Relaxed structures from a DFT study of these cases:
- the reaction Hf* + F* + HI(g) → HfI* + HF(g) at the added Hf atom (originally bonded to 6 F) on HfF4(100) with one added HfF4 unit
- the reaction HfI* + 3 F* → HfF3I(g) at the added Hf atom (originally bonded to 6 F) on HfF4(100) with one added HfF4 unit
- the reaction Hf* + 4 F* → HfF4(g) at the added Hf atom (originally bonded to 6 F) on HfF4(100) with one added HfF4 unit
- the reaction Hf* + 4 F* + HI(g) → HfF3I(g) + HF(g) at the added Hf atom (originally bonded to 6 F) on HfF4(100) with one added HfF4 unit
- the etch reaction HfF4(s) + HI(g) → HfF3I(g) + HF(g) of bulk HfF4 (C2/c)
- the reaction Hf* + F* + SiI4(g) → HfI* + SiFI3(g) at the added Hf atom (originally bonded to 6 F) on HfF4(100) with one added HfF4 unit
- the reaction Hf* + 4 F* + SiI4(g) → HfF3I(g) + SiFI3(g) at the added Hf atom (originally bonded to 6 F) on HfF4(100) with one added HfF4 unit
- the added Hf atom (originally bonded to 6 F) carrying 1 I (the surface has 1 F fewer) on HfF4(100) with one added HfF4 unit

They can include metastable forms and reference structures, such as a clean host or a free molecule. Learned potentials proposed many of the starting structures, and made any amorphous part.

A slab (F131Hf33I), relaxed in r2SCAN+rVV10 with the first 54 atoms held:
165
Lattice="12.5099 0 0 -3.1301 12.1119 0 0 0 35" pbc="T T F"
F 6.862 3.337 6
F -0.847 4.198 6.009
F -0.958 9.393 6
F 3.844 10.254 6.009
F 12.185 1.041 6.611
F 3.534 3.062 6.595
F 4.365 7.097 6.611
F 8.224 9.118 6.595
F 9.27 5.714 6.898
F 1.45 11.769 6.898
F 7.005 0.626 7.086
F -0.815 6.682 7.086
F 9.272 3.13 7.294
F 1.452 9.186 7.294
Hf 7.364 2.529 7.61
Hf 10.753 4.718 7.566
Hf -0.456 8.585 7.61
Hf 2.933 10.774 7.566
F 1.586 2.205 8.095
F 6.276 8.261 8.095
F 4.196 5.037 8.199
F 8.885 11.093 8.199
F 5.468 2.561 8.308
F 10.158 8.617 8.308
F 11.482 2.902 8.389
F 3.661 8.958 8.389
Hf -0.117 1.059 8.47
Hf 3.429 3.119 8.461
Hf 4.573 7.115 8.47
Hf 8.118 9.175 8.461
F 7.421 4.031 8.985
F -0.319 5.206 9.028
F -0.399 10.087 8.985
F 4.371 11.262 9.028
F 1.973 4.347 9.243
F 6.662 10.404 9.243
F 10.512 0.708 9.254
F 3.602 1.217 9.28
F 8.157 1.512 9.276
F 6.129 6.044 9.302
F 2.691 6.764 9.254
F 8.292 7.274 9.28
F 0.337 7.568 9.277
F -1.691 12.1 9.302
F 9.638 5.04 9.384
F 1.818 11.096 9.384
F 0.243 1.979 10.409
F 4.248 3.604 10.396
Hf 7.881 5.522 10.368
Hf 1.084 5.927 10.354
F 4.932 8.034 10.409
F 8.938 9.661 10.396
Hf 0.06 11.578 10.368
Hf 5.774 11.983 10.354
F 7.174 0.335 11.42
F 6.29 4.59 11.42
F 2.768 5.386 11.433
F -0.667 6.396 11.399
F 0.863 9.914 11.375
F -1.517 10.651 11.421
F 7.439 11.436 11.423
F 4.662 0.385 11.505
F 2.287 0.935 11.507
F 9.455 1.516 11.521
F 8.683 3.912 11.459
F 0.605 4.205 11.473
F 9.349 6.43 11.52
F 6.974 6.969 11.522
F 1.627 7.55 11.534
F 5.279 10.254 11.45
F -0.026 0.386 12.269
Hf 0.912 2.27 12.333
Hf 4.388 4.418 12.319
F 4.694 6.43 12.333
Hf 5.606 8.325 12.334
F 7.473 9.125 12.349
Hf 9.069 10.482 12.298
F 2.796 3.074 12.392
F 5.202 2.57 12.732
F 3.614 8.592 12.742
F 9.861 8.627 12.734
F 11.439 2.581 12.774
F 2.595 10.795 12.939
Hf 5.979 0.699 13.124
F 7.565 2.05 13.142
Hf 9.424 2.867 13.131
F 10.338 4.761 13.146
Hf 10.653 6.776 13.129
F -0.264 8.158 13.143
Hf 1.615 8.953 13.074
F -0.117 5.77 13.797
F 0.323 10.393 13.78
F 8.039 4.222 13.944
F 5.656 4.76 13.949
F 5.597 9.676 13.931
F -2.167 10.84 13.908
F 4.08 0.562 13.975
F 9.735 0.947 14.019
F 1.536 1.145 13.969
F 0.975 3.572 14.003
F 3.156 4.913 14.026
F 8.68 6.602 13.994
F 6.27 7.274 14.043
F 7.867 10.929 13.964
F 4.464 11.823 14.01
F 1.918 7.139 14.086
F 2.418 9.447 15.023
Hf -0.656 11.713 15.027
F 6.133 1.389 15.106
F 10.033 3.156 15.069
Hf 1.398 5.314 15.06
Hf 7.151 5.685 15.088
F -1.74 7.366 15.056
Hf 6.16 11.3 15.103
F -0.911 9.742 15.753
F 2.826 1.387 16.027
F -0.276 4.392 16.036
F 0.424 6.735 16.145
F 6.981 9.686 16.073
F 6.721 3.84 16.164
F 8.822 5.149 16.192
F 5.398 6.011 16.188
F 4.5 10.436 16.182
F 1.055 11.318 16.182
F 8.427 0.721 16.266
F 2.146 3.897 16.423
F 2.809 6.303 16.357
F 7.534 7.227 16.438
F -2.175 11.875 16.405
F 7.649 12.047 16.371
Hf 2.58 10.194 16.943
Hf 6.971 1.973 17
Hf 10.441 4.099 16.981
F 1.109 8.831 17.041
F 11.326 2.199 17.069
Hf -0.922 8.065 17.061
F 4.934 2.321 17.163
F 9.604 8.488 17.207
F 10.748 6.107 17.264
F 6.26 0 17.415
F 8.762 2.926 17.38
F 3.611 8.516 17.584
Hf 3.027 2.58 17.769
Hf 4.172 6.524 17.826
Hf 12.103 0.465 17.906
F 1.064 1.954 17.926
Hf 7.586 8.735 17.914
F 4.069 4.513 17.958
F -0.899 9.897 18.176
F 8.595 10.558 18.171
F 3.342 0.628 18.331
F 5.932 7.263 18.38
F 6.133 9.809 18.545
F 10.723 4.027 18.833
F -0.315 7.484 18.751
F 1.66 10.512 18.8
F 6.837 2.108 18.867
F 10.964 0.813 19.346
F -2.045 11.957 19.312
F 3.265 6.556 19.462
F 8.279 7.987 19.494
F 2.834 2.942 19.599
Hf -0.185 11.135 19.686
F 3.806 0.211 20.863
I -0.841 9.36 21.59

A slab (F131Hf33I), relaxed in r2SCAN+rVV10 with the first 54 atoms held:
165
Lattice="12.5099 0 0 -3.1301 12.1119 0 0 0 35" pbc="T T F"
F 6.862 3.337 6
F -0.847 4.198 6.009
F -0.958 9.393 6
F 3.844 10.254 6.009
F 12.185 1.041 6.611
F 3.534 3.062 6.595
F 4.365 7.097 6.611
F 8.224 9.118 6.595
F 9.27 5.714 6.898
F 1.45 11.769 6.898
F 7.005 0.626 7.086
F -0.815 6.682 7.086
F 9.272 3.13 7.294
F 1.452 9.186 7.294
Hf 7.364 2.529 7.61
Hf 10.753 4.718 7.566
Hf -0.456 8.585 7.61
Hf 2.933 10.774 7.566
F 1.586 2.205 8.095
F 6.276 8.261 8.095
F 4.196 5.037 8.199
F 8.885 11.093 8.199
F 5.468 2.561 8.308
F 10.158 8.617 8.308
F 11.482 2.902 8.389
F 3.661 8.958 8.389
Hf -0.117 1.059 8.47
Hf 3.429 3.119 8.461
Hf 4.573 7.115 8.47
Hf 8.118 9.175 8.461
F 7.421 4.031 8.985
F -0.319 5.206 9.028
F -0.399 10.087 8.985
F 4.371 11.262 9.028
F 1.973 4.347 9.243
F 6.662 10.404 9.243
F 10.512 0.708 9.254
F 3.602 1.217 9.28
F 8.157 1.512 9.276
F 6.129 6.044 9.302
F 2.691 6.764 9.254
F 8.292 7.274 9.28
F 0.337 7.568 9.277
F -1.691 12.1 9.302
F 9.638 5.04 9.384
F 1.818 11.096 9.384
F 0.243 1.979 10.409
F 4.248 3.604 10.396
Hf 7.881 5.522 10.368
Hf 1.084 5.927 10.354
F 4.932 8.034 10.409
F 8.938 9.661 10.396
Hf 0.06 11.578 10.368
Hf 5.774 11.983 10.354
F 7.168 0.323 11.419
F 6.285 4.592 11.42
F 2.768 5.39 11.435
F -0.656 6.391 11.413
F 0.861 9.924 11.391
F 5.286 10.254 11.445
F -1.517 10.651 11.419
F 7.45 11.442 11.417
F 4.658 0.384 11.512
F 2.286 0.931 11.51
F 9.455 1.52 11.511
F 8.673 3.914 11.457
F 0.61 4.202 11.476
F 9.351 6.436 11.517
F 6.972 6.967 11.521
F 1.629 7.558 11.523
F -0.017 0.388 12.293
Hf 0.913 2.267 12.343
Hf 4.383 4.42 12.319
F 4.691 6.432 12.339
Hf 5.609 8.325 12.328
F 7.478 9.124 12.344
Hf 9.076 10.48 12.296
F 2.789 3.076 12.386
F 5.184 2.57 12.734
F 3.615 8.597 12.731
F 9.866 8.629 12.734
F 11.437 2.585 12.762
F 2.587 10.795 12.971
Hf 5.972 0.706 13.122
F 7.559 2.06 13.107
Hf 9.423 2.875 13.121
F 10.33 4.764 13.121
Hf 10.652 6.778 13.142
Hf 1.617 8.94 13.077
F -0.259 8.146 13.152
F -0.14 5.763 13.84
F 0.324 10.367 13.818
F 5.665 4.759 13.941
F 5.598 9.687 13.911
F -2.157 10.832 13.916
F 7.87 10.938 13.942
F 4.09 0.542 14.011
F 9.731 0.966 13.997
F 1.569 1.146 13.993
F 0.961 3.569 14.014
F 8.04 4.206 13.97
F 3.157 4.887 14.036
F 8.67 6.594 13.98
F 6.272 7.282 14.038
F 4.459 11.844 14.003
F 1.926 7.096 14.062
F 2.407 9.37 15.02
F 6.136 1.451 15.087
F 10.06 3.192 15.052
Hf 1.4 5.307 15.08
Hf 7.147 5.689 15.08
F -1.762 7.374 15.065
Hf 6.164 11.313 15.068
Hf -0.653 11.692 15.059
F -0.917 9.739 15.805
F 2.85 1.306 16.12
F -0.246 4.432 16.088
F 5.386 6.025 16.149
F 0.436 6.804 16.147
F 6.993 9.715 16.056
F 4.534 10.445 16.137
F 8.43 0.739 16.243
F 6.699 3.868 16.199
F 8.824 5.182 16.198
F 1.071 11.265 16.223
F 7.652 12.092 16.283
F 2.164 3.826 16.418
F 2.786 6.216 16.387
F 7.527 7.247 16.419
F -2.214 11.871 16.402
Hf 2.654 10.168 16.915
Hf 6.973 1.98 16.989
F 11.337 2.246 17.009
Hf 10.438 4.129 16.974
Hf -0.91 8.093 17.119
F 4.929 2.278 17.243
F 1.126 8.882 17.156
F 6.256 0.002 17.314
F 8.762 2.946 17.35
F 10.773 6.132 17.291
F 3.718 8.42 17.328
F 9.611 8.497 17.252
Hf 3.007 2.549 17.826
Hf 4.198 6.486 17.819
Hf 12.021 0.495 17.858
F 1.035 1.933 17.943
Hf 7.556 8.735 17.901
F 4.085 4.484 17.979
F 8.504 10.58 18.119
F -0.901 9.98 18.248
F 5.97 7.18 18.393
F 3.271 0.628 18.546
F 6.041 9.742 18.498
F 10.704 4.021 18.826
F -0.379 7.564 18.847
F 6.895 2.033 18.866
F 10.718 0.822 19.164
F 3.266 6.645 19.436
F -2.304 11.99 19.371
F 8.245 8.067 19.517
F 2.742 3.04 19.618
I 2.299 10.268 19.81
Hf -0.504 11.167 19.916
F -1.173 9.831 21.043
F 3.044 0.301 21.265

A slab (F131Hf33I), relaxed in r2SCAN+rVV10 with the first 54 atoms held:
165
Lattice="12.5099 0 0 -3.1301 12.1119 0 0 0 35" pbc="T T F"
F 6.862 3.337 6
F -0.847 4.198 6.009
F -0.958 9.393 6
F 3.844 10.254 6.009
F 12.185 1.041 6.611
F 3.534 3.062 6.595
F 4.365 7.097 6.611
F 8.224 9.118 6.595
F 9.27 5.714 6.898
F 1.45 11.769 6.898
F 7.005 0.626 7.086
F -0.815 6.682 7.086
F 9.272 3.13 7.294
F 1.452 9.186 7.294
Hf 7.364 2.529 7.61
Hf 10.753 4.718 7.566
Hf -0.456 8.585 7.61
Hf 2.933 10.774 7.566
F 1.586 2.205 8.095
F 6.276 8.261 8.095
F 4.196 5.037 8.199
F 8.885 11.093 8.199
F 5.468 2.561 8.308
F 10.158 8.617 8.308
F 11.482 2.902 8.389
F 3.661 8.958 8.389
Hf -0.117 1.059 8.47
Hf 3.429 3.119 8.461
Hf 4.573 7.115 8.47
Hf 8.118 9.175 8.461
F 7.421 4.031 8.985
F -0.319 5.206 9.028
F -0.399 10.087 8.985
F 4.371 11.262 9.028
F 1.973 4.347 9.243
F 6.662 10.404 9.243
F 10.512 0.708 9.254
F 3.602 1.217 9.28
F 8.157 1.512 9.276
F 6.129 6.044 9.302
F 2.691 6.764 9.254
F 8.292 7.274 9.28
F 0.337 7.568 9.277
F -1.691 12.1 9.302
F 9.638 5.04 9.384
F 1.818 11.096 9.384
F 0.243 1.979 10.409
F 4.248 3.604 10.396
Hf 7.881 5.522 10.368
Hf 1.084 5.927 10.354
F 4.932 8.034 10.409
F 8.938 9.661 10.396
Hf 0.06 11.578 10.368
Hf 5.774 11.983 10.354
F 7.156 0.317 11.406
F 6.26 4.621 11.405
F 2.781 5.409 11.434
F -0.664 6.376 11.433
F 0.878 9.95 11.421
F -1.525 10.654 11.407
F 7.468 11.457 11.414
F 4.679 0.369 11.5
F 2.293 0.935 11.5
F 9.442 1.512 11.53
F 8.614 3.912 11.472
F 0.607 4.217 11.475
F 9.345 6.47 11.506
F 6.968 6.975 11.515
F 1.603 7.565 11.506
F 5.301 10.256 11.451
F 0.005 0.391 12.337
Hf 0.915 2.273 12.321
Hf 4.386 4.426 12.323
Hf 5.604 8.323 12.336
Hf 9.075 10.484 12.312
F 2.774 3.1 12.354
F 4.679 6.45 12.406
F 7.478 9.13 12.36
F 5.184 2.581 12.702
F 11.437 2.577 12.718
F 3.591 8.628 12.7
F 9.873 8.621 12.73
F 10.313 4.752 12.976
Hf 5.97 0.719 13.117
F 7.55 2.091 13.1
Hf 9.438 2.87 13.137
Hf 10.639 6.763 13.119
Hf 1.604 8.925 13.113
F 2.529 10.814 13.133
F -0.252 8.075 13.179
F 0.216 10.318 13.803
F 4.014 0.639 13.905
F 5.732 4.748 13.921
F 1.901 6.909 13.936
F 5.571 9.647 13.924
F -2.138 10.807 13.899
F 4.523 11.874 13.884
F 1.652 1.251 13.973
F 0.905 3.593 13.992
F -0.32 5.712 14.012
F 8.758 6.552 14.038
F 6.363 7.26 14.024
F 7.836 10.954 13.961
F 9.751 1.03 14.071
F 8.11 4.167 14.097
F 3.2 4.801 14.071
F 10.249 3.312 15.017
F 2.221 9.125 15.04
Hf -0.61 11.777 15.006
F 6.086 1.467 15.069
Hf 1.405 5.257 15.069
Hf 7.156 5.677 15.121
F -1.761 7.595 15.103
Hf 6.101 11.304 15.076
F 1.269 11.271 15.82
F 0.668 0.055 15.92
F 0.418 6.864 16.042
F 4.414 10.506 16.043
F 5.358 6.041 16.096
F 6.914 9.691 16.074
F -0.936 9.98 16.095
F 8.349 0.762 16.174
F 2.249 3.656 16.317
F 6.697 3.914 16.256
F -0.141 4.465 16.294
F 8.944 5.263 16.269
F 2.903 1.075 16.431
F 7.522 7.228 16.437
F 7.487 12.075 16.395
F 2.675 6.059 16.455
F 3.739 8.279 16.914
Hf 6.929 1.969 17.011
Hf 10.468 4.111 17.009
Hf -0.941 8.123 16.953
Hf 2.593 10.152 17.022
F 11.303 2.233 17.073
F 8.788 2.931 17.227
F 9.607 8.546 17.181
F 1.045 8.734 17.307
F 6.257 0.056 17.37
F 4.899 2.276 17.366
F -1.544 6.267 17.524
Hf 12.124 0.419 17.718
Hf 4.176 6.535 17.776
Hf 2.969 2.626 17.941
Hf 7.523 8.732 17.912
F 1.045 1.925 17.956
F 4.136 4.518 17.982
F 8.466 10.562 18.129
F 1.031 11.001 18.193
F -1.764 11.552 18.186
F 5.953 7.186 18.394
F 6.055 9.73 18.57
F -0.906 9.17 18.803
F 3.251 9.873 18.76
F 6.99 2.141 18.881
F 10.566 4.08 18.876
F 3.196 0.979 19.243
F 3.125 6.783 19.307
F 11.401 0.815 19.4
F 2.374 3.548 19.468
F 8.315 7.994 19.455
Hf -0.374 11.054 19.67
F -1.861 11.443 20.764
I 1.296 10.27 21.619

A slab (F131Hf33I), relaxed in r2SCAN+rVV10 with the first 54 atoms held:
165
Lattice="12.5099 0 0 -3.1301 12.1119 0 0 0 35" pbc="T T F"
F 6.862 3.337 6
F -0.847 4.198 6.009
F -0.958 9.393 6
F 3.844 10.254 6.009
F 12.185 1.041 6.611
F 3.534 3.062 6.595
F 4.365 7.097 6.611
F 8.224 9.118 6.595
F 9.27 5.714 6.898
F 1.45 11.769 6.898
F 7.005 0.626 7.086
F -0.815 6.682 7.086
F 9.272 3.13 7.294
F 1.452 9.186 7.294
Hf 7.364 2.529 7.61
Hf 10.753 4.718 7.566
Hf -0.456 8.585 7.61
Hf 2.933 10.774 7.566
F 1.586 2.205 8.095
F 6.276 8.261 8.095
F 4.196 5.037 8.199
F 8.885 11.093 8.199
F 5.468 2.561 8.308
F 10.158 8.617 8.308
F 11.482 2.902 8.389
F 3.661 8.958 8.389
Hf -0.117 1.059 8.47
Hf 3.429 3.119 8.461
Hf 4.573 7.115 8.47
Hf 8.118 9.175 8.461
F 7.421 4.031 8.985
F -0.319 5.206 9.028
F -0.399 10.087 8.985
F 4.371 11.262 9.028
F 1.973 4.347 9.243
F 6.662 10.404 9.243
F 10.512 0.708 9.254
F 3.602 1.217 9.28
F 8.157 1.512 9.276
F 6.129 6.044 9.302
F 2.691 6.764 9.254
F 8.292 7.274 9.28
F 0.337 7.568 9.277
F -1.691 12.1 9.302
F 9.638 5.04 9.384
F 1.818 11.096 9.384
F 0.243 1.979 10.409
F 4.248 3.604 10.396
Hf 7.881 5.522 10.368
Hf 1.084 5.927 10.354
F 4.932 8.034 10.409
F 8.938 9.661 10.396
Hf 0.06 11.578 10.368
Hf 5.774 11.983 10.354
F 7.167 0.322 11.421
F 8.669 3.905 11.437
F 6.284 4.591 11.417
F 2.769 5.395 11.433
F -0.668 6.381 11.402
F 0.857 9.962 11.446
F 5.29 10.254 11.444
F -1.523 10.653 11.421
F 7.454 11.443 11.415
F 4.675 0.383 11.5
F 2.291 0.926 11.512
F 9.447 1.512 11.52
F 0.604 4.208 11.471
F 9.345 6.453 11.503
F 6.969 6.963 11.533
F 1.617 7.567 11.514
F -0.01 0.386 12.3
Hf 0.912 2.269 12.331
Hf 4.387 4.421 12.316
F 4.684 6.439 12.348
Hf 5.604 8.327 12.338
Hf 9.073 10.483 12.305
F 2.783 3.079 12.363
F 7.477 9.122 12.354
F 5.173 2.57 12.747
F 11.436 2.58 12.747
F 3.605 8.616 12.719
F 9.871 8.635 12.732
Hf 5.974 0.708 13.123
F 7.552 2.083 13.123
Hf 9.424 2.876 13.116
F 10.338 4.762 13.057
Hf 10.644 6.772 13.108
F -0.261 8.121 13.124
Hf 1.614 8.932 13.114
F 2.55 10.803 13.069
F 8.069 4.256 13.926
F 5.675 4.768 13.937
F -0.192 5.763 13.883
F 5.587 9.681 13.915
F 0.27 10.282 13.94
F -2.147 10.831 13.936
F 7.865 10.949 13.948
F 4.042 0.523 13.954
F 9.751 0.993 14.026
F 1.566 1.178 13.993
F 0.944 3.585 13.985
F 3.172 4.86 14.019
F 8.697 6.618 13.996
F 1.925 7.031 13.999
F 4.498 11.862 13.951
F 6.259 7.27 14.063
F 10.075 3.24 15.035
Hf 1.41 5.298 15.049
F -1.736 7.428 15.042
F 6.099 1.409 15.08
Hf 7.158 5.685 15.089
F 2.317 9.257 15.05
Hf 6.153 11.319 15.087
Hf -0.65 11.738 15.059
F 6.969 9.686 16.031
F 2.915 1.375 16.096
F 6.804 3.828 16.099
F -0.211 4.432 16.116
F -1.027 9.903 16.077
F 4.492 10.508 16.127
F 8.419 0.77 16.224
F 8.88 5.22 16.206
F 0.49 6.816 16.159
F 1.062 11.301 16.202
F 2.222 3.821 16.312
F 5.409 5.87 16.253
F 2.814 6.17 16.345
F -2.244 12.039 16.326
F 7.476 7.224 16.436
F 7.607 12.042 16.358
Hf 6.964 1.984 16.993
F 11.305 2.22 16.972
Hf 10.455 4.104 16.979
Hf -0.957 8.065 16.987
Hf 2.625 10.188 16.986
F 4.932 2.485 17.145
F 3.719 8.37 17.144
F 9.556 8.522 17.05
F 6.203 0.084 17.341
F 10.863 6.13 17.349
F 0.976 8.954 17.267
F 8.778 2.95 17.374
F 1.035 2.085 17.816
Hf 3.013 2.587 17.759
Hf 4.169 6.533 17.818
Hf 12.06 0.517 17.887
Hf 7.592 8.769 17.878
F 8.636 10.587 18.136
F 3.843 4.506 18.184
F 5.911 7.274 18.396
F 3.416 0.71 18.469
F 6.15 9.845 18.508
F 10.787 4 18.822
F -0.983 8.243 18.843
F 2.725 10.115 18.847
F 6.822 2.18 18.852
F 10.78 0.862 19.207
F 0.987 0.112 19.267
F 3.161 6.784 19.376
F 8.306 7.973 19.422
F 2.649 2.623 19.714
Hf 2.739 0.482 20.53
F -0.115 10.743 20.472
F 4.453 1.026 21.072
I 1.167 1.012 22.657
